Relaxed surfaces of Ni3O4 (Cmmm)

Miller indices refer to the conventional cell with roughly a = 5.9 Å, b = 8.1 Å, c = 2.8 Å. A slab's termination, or an adsorbate's site, needn't be the most stable one. Unless it was free, the lattice is the bulk crystal's, which may come from another functional.

A (201) slab (18 Ni and 24 O atoms), relaxed in r2SCAN+U:
42
Lattice="5.809 0 0 0.0217 5.8089 0 0 0 24.6149" pbc="T T F"
O 5.783 5.723 6.931
Ni 4.582 1.481 7.233
Ni 1.561 4.599 7.233
O 3.221 5.783 7.23
Ni 4.517 4.463 7.254
O 0.049 3.137 7.391
O 3.175 3.123 7.385
Ni 3.084 0.133 9.228
Ni 3.063 3.04 9.247
O 4.374 1.717 9.262
Ni 0.144 3.075 9.261
O 4.416 4.288 9.279
O 1.764 4.378 9.251
O 1.675 1.756 9.387
O 2.94 2.962 11.138
O 0.298 2.977 11.208
O 2.931 0.353 11.286
Ni 1.617 1.658 11.269
Ni 4.516 1.659 11.294
Ni 1.649 4.572 11.283
O 0.283 0.345 11.465
O 1.549 1.606 13.15
Ni 0.231 0.277 13.346
Ni 3.126 0.256 13.332
Ni 0.241 3.187 13.321
O 1.553 4.768 13.329
O 4.726 1.601 13.407
O 4.753 4.768 13.477
O 0.133 0.22 15.228
O 3.421 3.297 15.336
O 3.32 0.14 15.363
Ni 4.628 1.755 15.354
O 0.183 3.329 15.352
Ni 1.772 4.614 15.387
Ni 4.674 4.645 15.368
O 4.567 1.851 17.224
O 4.591 4.533 17.23
Ni 3.1 0.344 17.382
Ni 0.418 3.12 17.382
Ni 3.246 3.197 17.361
O 1.931 4.498 17.385
O 1.981 1.935 17.684
